Relaxed surfaces of CuZnGeO4 (P21/c)

Miller indices refer to the conventional cell with roughly a = 4.8 Å, b = 10.6 Å, c = 7.7 Å, beta = 128.6°. A slab's termination, or an adsorbate's site, needn't be the most stable one. Unless it was free, the lattice is the bulk crystal's, which may come from another functional.

A (010) slab (8 Cu, 8 Ge, 32 O and 8 Zn atoms), relaxed in r2SCAN:
56
Lattice="5.9875 0 0 0.3293 9.7544 0 0 0 24.0321" pbc="T T F"
O 2.718 3.003 6.91
O 2.883 7.88 6.91
Zn 4.437 2.811 7.444
Zn 4.601 7.688 7.444
O 6.086 3.446 7.921
O 6.251 8.323 7.921
Ge 1.627 2.597 8.191
Ge 1.792 7.474 8.191
O 1.472 0.864 8.482
O 1.636 5.741 8.482
O 4.194 1.449 8.898
O 4.358 6.326 8.898
Cu 0.043 0.004 9.425
Cu 2.978 0.024 9.373
Cu 0.208 4.881 9.425
Cu 3.143 4.901 9.373
O 2.072 3.364 9.757
O 2.237 8.241 9.757
O 4.657 4.003 10.332
O 4.822 8.881 10.332
Ge 4.545 2.24 10.456
Ge 4.71 7.117 10.456
O 0.077 1.449 10.869
O 0.242 6.326 10.869
O 3.398 1.527 11.567
Zn 1.621 2.48 11.594
O 3.563 6.404 11.567
Zn 1.786 7.358 11.594
Zn 4.529 0.04 12.439
Zn 4.694 4.917 12.439
O 0.484 3.965 12.464
O 0.649 8.842 12.464
O 3.149 3.887 13.161
O 3.313 8.764 13.161
Ge 1.63 4.678 13.576
Ge 1.795 9.556 13.576
O 1.579 1.565 13.7
O 1.743 6.442 13.7
O 4.981 0.925 14.275
O 5.146 5.802 14.275
Cu 3.117 2.443 14.607
Cu 3.281 7.32 14.607
Cu 6.052 2.462 14.659
Cu 6.216 7.339 14.659
O 1.279 3.888 15.134
O 1.444 8.765 15.134
O 4.545 3.303 15.549
O 4.709 8.18 15.549
Ge 4.536 0.158 15.841
Ge 4.7 5.036 15.841
O 3.008 1.007 16.111
O 3.172 5.884 16.111
Zn 1.358 0.372 16.588
Zn 1.523 5.249 16.588
O 5.627 0.564 17.122
O 5.792 5.441 17.122

A (010) slab with OH added as an adsorbate (16 Cu, 16 Ge, 1 H, 65 O and 16 Zn atoms, net moment 1 μB), relaxed in r2SCAN with the first 56 atoms held:
114
Lattice="-5.6582 9.7544 0 -6.3168 -9.7544 0 0 0 24.0321" pbc="T T F"
O -9.422 -1.874 5.66
O -3.434 -1.874 5.66
O -9.257 3.003 5.66
O -3.27 3.003 5.66
Zn -7.868 -6.943 6.194
Zn -7.703 -2.066 6.194
Zn -1.716 -2.066 6.194
Zn -7.538 2.811 6.194
O -6.218 -6.309 6.671
O -6.053 -1.431 6.671
O -5.889 3.446 6.671
O -5.724 8.323 6.671
Ge -4.69 -7.157 6.941
Ge -10.513 -2.28 6.941
Ge -4.525 -2.28 6.941
Ge -4.361 2.597 6.941
O -4.681 -4.013 7.232
O -10.503 0.864 7.232
O -4.516 0.864 7.232
O -4.351 5.741 7.232
O -7.946 -3.428 7.648
O -7.781 1.449 7.648
O -1.794 1.449 7.648
O -7.617 6.326 7.648
Cu -3.174 -4.854 8.123
Cu -8.997 0.024 8.123
Cu -3.009 0.024 8.123
Cu -2.845 4.901 8.123
Cu -6.109 -4.873 8.175
Cu -11.932 0.004 8.175
Cu -5.944 0.004 8.175
Cu -5.78 4.881 8.175
O -4.245 -6.391 8.507
O -10.068 -1.513 8.507
O -4.08 -1.513 8.507
O -3.916 3.364 8.507
O -7.647 -5.751 9.082
O -7.483 -0.874 9.082
O -1.495 -0.874 9.082
O -7.318 4.003 9.082
Ge -7.595 -2.637 9.206
Ge -7.43 2.24 9.206
Ge -1.443 2.24 9.206
Ge -7.265 7.117 9.206
O -6.24 -8.305 9.619
O -6.075 -3.428 9.619
O -5.91 1.449 9.619
O -5.746 6.326 9.619
O -8.742 -3.35 10.317
O -2.754 -3.35 10.317
Zn -10.518 -2.397 10.344
Zn -4.531 -2.397 10.344
O -8.577 1.527 10.317
O -2.589 1.527 10.317
Zn -10.354 2.48 10.344
Zn -4.366 2.48 10.344
O -5.795 -5.763 11.189
Zn -7.583 -4.826 11.194
O -5.628 -0.894 11.195
Zn -7.437 0.028 11.196
Zn -1.443 0.012 11.166
O -5.484 3.977 11.232
Zn -7.26 4.914 11.152
O -5.298 8.828 11.198
O -2.97 -1.018 11.944
O -8.786 3.918 11.921
O -2.823 3.905 11.922
O -8.971 -0.993 12.005
Ge -4.663 -5.057 12.329
Ge -4.493 -0.216 12.338
O -4.568 -3.298 12.442
Ge -10.513 -0.21 12.373
O -10.395 1.556 12.38
Ge -4.342 4.66 12.367
O -4.355 1.548 12.483
O -4.263 6.451 12.546
O -7.17 -3.93 13.002
O -6.924 0.902 12.987
O -0.975 0.902 12.975
O -6.753 5.825 13.029
Cu -6.243 -7.301 13.321
Cu -8.83 2.434 13.292
Cu -3.058 -2.455 13.413
Cu -8.983 -2.424 13.433
Cu -5.878 2.435 13.433
Cu -2.823 2.408 13.381
Cu -5.728 7.308 13.402
Cu -6.056 -2.443 13.469
O -5.051 -5.908 13.825
O -10.984 -1.05 13.878
O -4.822 -1.021 13.896
O -4.668 3.863 13.92
O -7.716 -6.461 14.284
O -1.492 -1.626 14.258
O -7.397 3.301 14.275
O -7.548 -1.57 14.352
Ge -7.521 -4.72 14.586
Ge -1.266 0.144 14.576
Ge -7.437 0.177 14.556
Ge -7.263 5.033 14.598
O -9.013 0.962 14.666
O -3.171 -3.954 14.807
O -9.075 -3.894 14.879
O -2.866 0.882 14.86
Zn -4.572 0.348 15.323
Zn -4.412 5.241 15.37
Zn -4.658 -5.019 15.592
O -6.532 -9.098 15.831
O -6.374 -4.263 15.771
O -6.311 0.667 15.789
Zn -10.537 1.446 15.762
O -6.15 5.444 15.859
O -9.879 3.076 16.549
H -8.926 2.964 16.636

A (010) slab with OH added as an adsorbate (16 Cu, 16 Ge, 1 H, 65 O and 16 Zn atoms, net moment 1 μB), relaxed in r2SCAN with the first 56 atoms held:
114
Lattice="-5.6582 9.7544 0 -6.3168 -9.7544 0 0 0 24.0321" pbc="T T F"
O -9.422 -1.874 5.66
O -3.434 -1.874 5.66
O -9.257 3.003 5.66
O -3.27 3.003 5.66
Zn -7.868 -6.943 6.194
Zn -7.703 -2.066 6.194
Zn -1.716 -2.066 6.194
Zn -7.538 2.811 6.194
O -6.218 -6.309 6.671
O -6.053 -1.431 6.671
O -5.889 3.446 6.671
O -5.724 8.323 6.671
Ge -4.69 -7.157 6.941
Ge -10.513 -2.28 6.941
Ge -4.525 -2.28 6.941
Ge -4.361 2.597 6.941
O -4.681 -4.013 7.232
O -10.503 0.864 7.232
O -4.516 0.864 7.232
O -4.351 5.741 7.232
O -7.946 -3.428 7.648
O -7.781 1.449 7.648
O -1.794 1.449 7.648
O -7.617 6.326 7.648
Cu -3.174 -4.854 8.123
Cu -8.997 0.024 8.123
Cu -3.009 0.024 8.123
Cu -2.845 4.901 8.123
Cu -6.109 -4.873 8.175
Cu -11.932 0.004 8.175
Cu -5.944 0.004 8.175
Cu -5.78 4.881 8.175
O -4.245 -6.391 8.507
O -10.068 -1.513 8.507
O -4.08 -1.513 8.507
O -3.916 3.364 8.507
O -7.647 -5.751 9.082
O -7.483 -0.874 9.082
O -1.495 -0.874 9.082
O -7.318 4.003 9.082
Ge -7.595 -2.637 9.206
Ge -7.43 2.24 9.206
Ge -1.443 2.24 9.206
Ge -7.265 7.117 9.206
O -6.24 -8.305 9.619
O -6.075 -3.428 9.619
O -5.91 1.449 9.619
O -5.746 6.326 9.619
O -8.742 -3.35 10.317
O -2.754 -3.35 10.317
Zn -10.518 -2.397 10.344
Zn -4.531 -2.397 10.344
O -8.577 1.527 10.317
O -2.589 1.527 10.317
Zn -10.354 2.48 10.344
Zn -4.366 2.48 10.344
O -5.837 -5.796 11.23
O -5.662 -0.921 11.197
Zn -7.439 0.037 11.165
Zn -1.472 0.033 11.183
O -5.512 3.96 11.239
Zn -7.281 4.917 11.194
O -5.336 8.864 11.187
Zn -7.604 -4.813 11.265
O -9.003 -1.002 11.922
O -3 -1.013 11.944
O -8.831 3.898 11.904
O -2.863 3.905 11.875
Ge -10.536 -0.186 12.322
Ge -4.527 -0.224 12.324
Ge -4.368 4.697 12.349
Ge -4.702 -5.095 12.359
O -10.375 1.565 12.439
O -4.27 6.483 12.379
O -4.573 -3.324 12.5
O -4.396 1.536 12.452
O -6.986 0.916 13.002
O -1.016 0.918 13.015
O -6.807 5.805 13.022
O -7.071 -4.039 13.108
Cu -9.051 -2.422 13.255
Cu -2.847 2.446 13.309
Cu -6.235 -7.291 13.381
Cu -6.072 -2.499 13.439
Cu -3.011 -2.459 13.388
Cu -8.838 2.454 13.365
Cu -5.906 2.456 13.388
Cu -5.751 7.337 13.437
O -4.956 -5.93 13.913
O -10.88 -0.969 13.878
O -4.919 -1.03 13.876
O -4.693 3.869 13.883
O -7.721 -6.443 14.191
O -7.591 -1.622 14.16
O -1.6 -1.573 14.332
O -7.395 3.298 14.299
Ge -7.429 0.123 14.547
O -9.226 -3.706 14.56
Ge -1.447 0.166 14.591
Ge -7.204 5.035 14.606
Ge -7.761 -4.744 14.79
O -8.949 0.96 14.843
O -3.099 -3.895 14.87
O -2.982 1.004 14.889
Zn -4.792 -4.505 15.303
Zn -4.623 0.331 15.334
Zn -10.612 0.372 15.343
Zn -4.308 4.972 15.562
O -6.487 -4.189 15.841
O -6.07 5.471 15.825
O -6.352 0.454 15.859
O -0.356 0.61 15.862
H -2.519 3.366 16.293
O -2.633 4.324 16.252

A (010) slab with OH added as an adsorbate (16 Cu, 16 Ge, 1 H, 65 O and 16 Zn atoms, net moment 1 μB), relaxed in r2SCAN with the first 56 atoms held:
114
Lattice="-5.6582 9.7544 0 -6.3168 -9.7544 0 0 0 24.0321" pbc="T T F"
O -9.422 -1.874 5.66
O -3.434 -1.874 5.66
O -9.257 3.003 5.66
O -3.27 3.003 5.66
Zn -7.868 -6.943 6.194
Zn -7.703 -2.066 6.194
Zn -1.716 -2.066 6.194
Zn -7.538 2.811 6.194
O -6.218 -6.309 6.671
O -6.053 -1.431 6.671
O -5.889 3.446 6.671
O -5.724 8.323 6.671
Ge -4.69 -7.157 6.941
Ge -10.513 -2.28 6.941
Ge -4.525 -2.28 6.941
Ge -4.361 2.597 6.941
O -4.681 -4.013 7.232
O -10.503 0.864 7.232
O -4.516 0.864 7.232
O -4.351 5.741 7.232
O -7.946 -3.428 7.648
O -7.781 1.449 7.648
O -1.794 1.449 7.648
O -7.617 6.326 7.648
Cu -3.174 -4.854 8.123
Cu -8.997 0.024 8.123
Cu -3.009 0.024 8.123
Cu -2.845 4.901 8.123
Cu -6.109 -4.873 8.175
Cu -11.932 0.004 8.175
Cu -5.944 0.004 8.175
Cu -5.78 4.881 8.175
O -4.245 -6.391 8.507
O -10.068 -1.513 8.507
O -4.08 -1.513 8.507
O -3.916 3.364 8.507
O -7.647 -5.751 9.082
O -7.483 -0.874 9.082
O -1.495 -0.874 9.082
O -7.318 4.003 9.082
Ge -7.595 -2.637 9.206
Ge -7.43 2.24 9.206
Ge -1.443 2.24 9.206
Ge -7.265 7.117 9.206
O -6.24 -8.305 9.619
O -6.075 -3.428 9.619
O -5.91 1.449 9.619
O -5.746 6.326 9.619
O -8.742 -3.35 10.317
O -2.754 -3.35 10.317
Zn -10.518 -2.397 10.344
Zn -4.531 -2.397 10.344
O -8.577 1.527 10.317
O -2.589 1.527 10.317
Zn -10.354 2.48 10.344
Zn -4.366 2.48 10.344
Zn -7.392 4.843 11.136
Zn -7.75 -4.878 11.222
O -5.787 -0.919 11.232
Zn -7.549 0.036 11.206
Zn -1.52 -0.007 11.185
O -5.597 3.897 11.188
O -6.071 -5.915 11.322
O -5.38 8.818 11.257
O -9.059 3.924 11.474
O -9.054 -1.031 11.945
O -3.126 -1.003 11.886
O -2.981 3.818 11.959
Ge -4.776 -5.125 12.216
Ge -4.513 4.619 12.337
O -4.699 -3.359 12.404
Ge -10.566 -0.242 12.404
Ge -4.647 -0.245 12.357
O -4.299 6.368 12.468
O -4.564 1.531 12.56
O -10.396 1.485 12.672
O -7.318 -3.981 13.042
O -1.085 0.858 13.028
O -6.849 5.682 12.981
O -7.071 0.851 13.124
Cu -6.34 -7.334 13.339
Cu -3.16 -2.512 13.332
Cu -9.075 -2.52 13.367
Cu -6.157 -2.513 13.441
Cu -6.084 2.385 13.422
Cu -2.952 2.395 13.397
Cu -5.839 7.256 13.375
O -5.038 -5.932 13.8
O -10.924 -1.119 13.923
O -4.944 -1.066 13.909
O -4.913 3.778 13.883
O -1.7 -1.658 14.236
O -7.561 3.206 14.192
O -7.808 -6.504 14.296
O -7.655 -1.673 14.338
Cu -9.489 2.395 14.351
Ge -7.374 4.96 14.54
Ge -7.666 -4.771 14.621
Ge -1.523 0.066 14.578
O -3.246 -3.954 14.746
Ge -7.472 0.038 14.682
O -9.241 -4.007 14.92
O -3.03 0.952 14.864
O -9.02 0.71 15.19
Zn -4.653 0.273 15.367
Zn -4.578 5.149 15.374
Zn -10.722 0.067 15.499
Zn -4.765 -4.842 15.558
O -6.518 -4.29 15.802
O -0.478 0.379 15.92
O -6.359 0.494 15.928
O -6.308 5.308 15.869
O -9.695 3.188 16.119
H -8.91 3.042 16.657

A (010) slab (16 Cu, 16 Ge, 64 O and 16 Zn atoms), relaxed in r2SCAN with the first 56 atoms held:
112
Lattice="-5.6582 9.7544 0 -6.3168 -9.7544 0 0 0 24.0321" pbc="T T F"
O -9.422 -1.874 5.66
O -3.434 -1.874 5.66
O -9.257 3.003 5.66
O -3.27 3.003 5.66
Zn -7.868 -6.943 6.194
Zn -7.703 -2.066 6.194
Zn -1.716 -2.066 6.194
Zn -7.538 2.811 6.194
O -6.218 -6.309 6.671
O -6.053 -1.431 6.671
O -5.889 3.446 6.671
O -5.724 8.323 6.671
Ge -4.69 -7.157 6.941
Ge -10.513 -2.28 6.941
Ge -4.525 -2.28 6.941
Ge -4.361 2.597 6.941
O -4.681 -4.013 7.232
O -10.503 0.864 7.232
O -4.516 0.864 7.232
O -4.351 5.741 7.232
O -7.946 -3.428 7.648
O -7.781 1.449 7.648
O -1.794 1.449 7.648
O -7.617 6.326 7.648
Cu -3.174 -4.854 8.123
Cu -8.997 0.024 8.123
Cu -3.009 0.024 8.123
Cu -2.845 4.901 8.123
Cu -6.109 -4.873 8.175
Cu -11.932 0.004 8.175
Cu -5.944 0.004 8.175
Cu -5.78 4.881 8.175
O -4.245 -6.391 8.507
O -10.068 -1.513 8.507
O -4.08 -1.513 8.507
O -3.916 3.364 8.507
O -7.647 -5.751 9.082
O -7.483 -0.874 9.082
O -1.495 -0.874 9.082
O -7.318 4.003 9.082
Ge -7.595 -2.637 9.206
Ge -7.43 2.24 9.206
Ge -1.443 2.24 9.206
Ge -7.265 7.117 9.206
O -6.24 -8.305 9.619
O -6.075 -3.428 9.619
O -5.91 1.449 9.619
O -5.746 6.326 9.619
O -8.742 -3.35 10.317
O -2.754 -3.35 10.317
Zn -10.518 -2.397 10.344
Zn -4.531 -2.397 10.344
O -8.577 1.527 10.317
O -2.589 1.527 10.317
Zn -10.354 2.48 10.344
Zn -4.366 2.48 10.344
O -5.828 -5.788 11.215
Zn -7.605 -4.835 11.187
O -5.662 -0.91 11.215
Zn -7.439 0.043 11.187
Zn -1.453 0.044 11.188
O -5.498 3.966 11.215
Zn -7.275 4.92 11.187
O -5.334 8.844 11.215
O -8.984 -0.989 11.91
O -2.996 -0.988 11.912
O -8.82 3.888 11.91
O -2.832 3.889 11.912
Ge -4.68 -5.075 12.325
Ge -10.503 -0.197 12.325
Ge -4.516 -0.197 12.327
Ge -4.351 4.68 12.326
O -4.239 6.444 12.449
O -4.569 -3.311 12.451
O -10.391 1.566 12.451
O -4.403 1.567 12.452
O -7.154 -3.95 13.025
O -6.988 0.928 13.025
O -1.002 0.928 13.026
O -6.825 5.806 13.023
Cu -6.248 -7.291 13.41
Cu -9.018 -2.433 13.357
Cu -6.083 -2.414 13.408
Cu -3.03 -2.433 13.357
Cu -8.853 2.444 13.358
Cu -2.865 2.445 13.359
Cu -5.918 2.465 13.408
Cu -5.754 7.342 13.406
O -5.031 -5.866 13.884
O -10.854 -0.989 13.883
O -4.867 -0.988 13.884
O -4.703 3.891 13.884
O -7.755 -6.449 14.302
O -7.59 -1.572 14.298
O -1.602 -1.572 14.299
O -7.426 3.306 14.299
Ge -7.597 -4.716 14.592
Ge -7.433 0.161 14.59
Ge -1.446 0.161 14.592
Ge -7.267 5.039 14.59
O -9.125 -3.868 14.863
O -3.138 -3.867 14.862
O -8.961 1.009 14.862
O -2.974 1.008 14.865
Zn -4.786 -4.506 15.339
Zn -10.609 0.368 15.338
Zn -4.623 0.371 15.341
Zn -4.457 5.249 15.34
O -6.505 -4.31 15.873
O -6.342 0.564 15.873
O -0.353 0.565 15.872
O -6.176 5.446 15.872

A (010) slab (16 Cu, 16 Ge, 64 O and 16 Zn atoms), relaxed in HSE06+D4 with the first 56 atoms held:
112
Lattice="-5.6582 9.7544 0 -6.3168 -9.7544 0 0 0 24.0321" pbc="T T F"
O -9.422 -1.874 5.66
O -3.434 -1.874 5.66
O -9.257 3.003 5.66
O -3.27 3.003 5.66
Zn -7.868 -6.943 6.194
Zn -7.703 -2.066 6.194
Zn -1.716 -2.066 6.194
Zn -7.538 2.811 6.194
O -6.218 -6.309 6.671
O -6.053 -1.431 6.671
O -5.889 3.446 6.671
O -5.724 8.323 6.671
Ge -4.69 -7.157 6.941
Ge -10.513 -2.28 6.941
Ge -4.525 -2.28 6.941
Ge -4.361 2.597 6.941
O -4.681 -4.013 7.232
O -10.503 0.864 7.232
O -4.516 0.864 7.232
O -4.351 5.741 7.232
O -7.946 -3.428 7.648
O -7.781 1.449 7.648
O -1.794 1.449 7.648
O -7.617 6.326 7.648
Cu -3.174 -4.854 8.123
Cu -8.997 0.024 8.123
Cu -3.009 0.024 8.123
Cu -2.845 4.901 8.123
Cu -6.109 -4.873 8.175
Cu -11.932 0.004 8.175
Cu -5.944 0.004 8.175
Cu -5.78 4.881 8.175
O -4.245 -6.391 8.507
O -10.068 -1.513 8.507
O -4.08 -1.513 8.507
O -3.916 3.364 8.507
O -7.647 -5.751 9.082
O -7.483 -0.874 9.082
O -1.495 -0.874 9.082
O -7.318 4.003 9.082
Ge -7.595 -2.637 9.206
Ge -7.43 2.24 9.206
Ge -1.443 2.24 9.206
Ge -7.265 7.117 9.206
O -6.24 -8.305 9.619
O -6.075 -3.428 9.619
O -5.91 1.449 9.619
O -5.746 6.326 9.619
O -8.742 -3.35 10.317
O -2.754 -3.35 10.317
Zn -10.518 -2.397 10.344
Zn -4.531 -2.397 10.344
O -8.577 1.527 10.317
O -2.589 1.527 10.317
Zn -10.354 2.48 10.344
Zn -4.366 2.48 10.344
O -5.847 -5.799 11.218
Zn -7.619 -4.84 11.173
O -5.682 -0.922 11.218
Zn -7.454 0.037 11.173
Zn -1.467 0.037 11.173
O -5.518 3.955 11.218
Zn -7.29 4.914 11.173
O -5.353 8.832 11.218
O -9.009 -0.995 11.868
O -3.021 -0.995 11.868
O -8.844 3.882 11.868
O -2.857 3.882 11.868
Ge -4.687 -5.074 12.295
Ge -10.51 -0.197 12.295
Ge -4.522 -0.197 12.295
Ge -4.358 4.68 12.295
O -4.578 -3.324 12.432
O -10.401 1.553 12.432
O -4.413 1.553 12.432
O -4.248 6.43 12.432
O -7.174 -3.932 12.99
O -7.01 0.945 12.99
O -1.022 0.945 12.99
O -6.845 5.823 12.99
Cu -6.262 -7.277 13.347
Cu -9.028 -2.432 13.323
Cu -6.097 -2.4 13.347
Cu -3.04 -2.432 13.323
Cu -8.863 2.445 13.323
Cu -2.876 2.445 13.323
Cu -5.933 2.478 13.347
Cu -5.768 7.355 13.347
O -5.024 -5.876 13.844
O -10.847 -0.998 13.844
O -4.86 -0.998 13.844
O -4.695 3.879 13.844
O -7.759 -6.425 14.232
O -7.594 -1.548 14.232
O -1.607 -1.548 14.232
O -7.43 3.33 14.232
Ge -7.602 -4.706 14.547
Ge -7.438 0.171 14.547
Ge -1.45 0.171 14.547
Ge -7.273 5.048 14.547
O -9.127 -3.869 14.831
O -3.139 -3.869 14.831
O -8.962 1.008 14.831
O -2.974 1.008 14.831
Zn -4.774 -4.553 15.314
Zn -10.597 0.324 15.314
Zn -4.609 0.324 15.314
Zn -4.444 5.201 15.314
O -6.499 -4.299 15.81
O -6.335 0.578 15.81
O -0.347 0.578 15.81
O -6.17 5.455 15.81

A (010) slab with OH added as an adsorbate (16 Cu, 16 Ge, 1 H, 65 O and 16 Zn atoms, net moment 1 μB), relaxed in HSE06+D4 with the first 56 atoms held:
114
Lattice="-5.6582 9.7544 0 -6.3168 -9.7544 0 0 0 24.0321" pbc="T T F"
O -9.422 -1.874 5.66
O -3.434 -1.874 5.66
O -9.257 3.003 5.66
O -3.27 3.003 5.66
Zn -7.868 -6.943 6.194
Zn -7.703 -2.066 6.194
Zn -1.716 -2.066 6.194
Zn -7.538 2.811 6.194
O -6.218 -6.309 6.671
O -6.053 -1.431 6.671
O -5.889 3.446 6.671
O -5.724 8.323 6.671
Ge -4.69 -7.157 6.941
Ge -10.513 -2.28 6.941
Ge -4.525 -2.28 6.941
Ge -4.361 2.597 6.941
O -4.681 -4.013 7.232
O -10.503 0.864 7.232
O -4.516 0.864 7.232
O -4.351 5.741 7.232
O -7.946 -3.428 7.648
O -7.781 1.449 7.648
O -1.794 1.449 7.648
O -7.617 6.326 7.648
Cu -3.174 -4.854 8.123
Cu -8.997 0.024 8.123
Cu -3.009 0.024 8.123
Cu -2.845 4.901 8.123
Cu -6.109 -4.873 8.175
Cu -11.932 0.004 8.175
Cu -5.944 0.004 8.175
Cu -5.78 4.881 8.175
O -4.245 -6.391 8.507
O -10.068 -1.513 8.507
O -4.08 -1.513 8.507
O -3.916 3.364 8.507
O -7.647 -5.751 9.082
O -7.483 -0.874 9.082
O -1.495 -0.874 9.082
O -7.318 4.003 9.082
Ge -7.595 -2.637 9.206
Ge -7.43 2.24 9.206
Ge -1.443 2.24 9.206
Ge -7.265 7.117 9.206
O -6.24 -8.305 9.619
O -6.075 -3.428 9.619
O -5.91 1.449 9.619
O -5.746 6.326 9.619
O -8.742 -3.35 10.317
O -2.754 -3.35 10.317
Zn -10.518 -2.397 10.344
Zn -4.531 -2.397 10.344
O -8.577 1.527 10.317
O -2.589 1.527 10.317
Zn -10.354 2.48 10.344
Zn -4.366 2.48 10.344
Zn -7.267 4.908 11.132
O -5.805 -5.774 11.194
Zn -7.587 -4.825 11.181
O -5.63 -0.899 11.194
Zn -7.439 0.023 11.183
Zn -1.447 0.011 11.15
O -5.496 3.972 11.238
O -5.305 8.825 11.186
O -2.975 -1.022 11.911
O -8.8 3.915 11.876
O -2.84 3.909 11.881
O -8.985 -0.997 11.972
Ge -4.659 -5.061 12.307
Ge -10.512 -0.208 12.335
Ge -4.485 -0.219 12.312
Ge -4.342 4.664 12.343
O -4.564 -3.314 12.425
O -10.395 1.543 12.362
O -4.352 1.534 12.472
O -4.278 6.445 12.533
O -0.981 0.919 12.942
O -7.171 -3.919 12.967
O -6.935 0.922 12.951
O -6.751 5.854 13.009
Cu -6.242 -7.287 13.269
Cu -8.826 2.435 13.251
Cu -2.819 2.408 13.345
Cu -3.043 -2.465 13.364
Cu -8.984 -2.413 13.41
Cu -6.049 -2.442 13.434
Cu -5.876 2.444 13.382
Cu -5.723 7.316 13.362
O -5.021 -5.925 13.795
O -10.984 -1.063 13.828
O -4.808 -1.029 13.861
O -4.649 3.853 13.885
O -7.711 -6.439 14.218
O -1.461 -1.61 14.198
O -7.386 3.328 14.199
O -7.539 -1.545 14.295
Ge -7.521 -4.712 14.538
Ge -7.428 0.188 14.513
Ge -1.252 0.154 14.533
O -8.994 0.969 14.635
Ge -7.256 5.037 14.565
O -9.07 -3.896 14.841
O -3.153 -3.948 14.772
O -2.847 0.871 14.835
Zn -4.547 0.302 15.303
Zn -4.389 5.193 15.351
Zn -4.647 -5.013 15.554
O -6.36 -4.24 15.697
O -6.288 0.689 15.723
O -6.497 -9.086 15.759
Zn -10.484 1.432 15.761
O -6.133 5.446 15.81
O -9.886 3.09 16.543
H -8.95 3.003 16.737
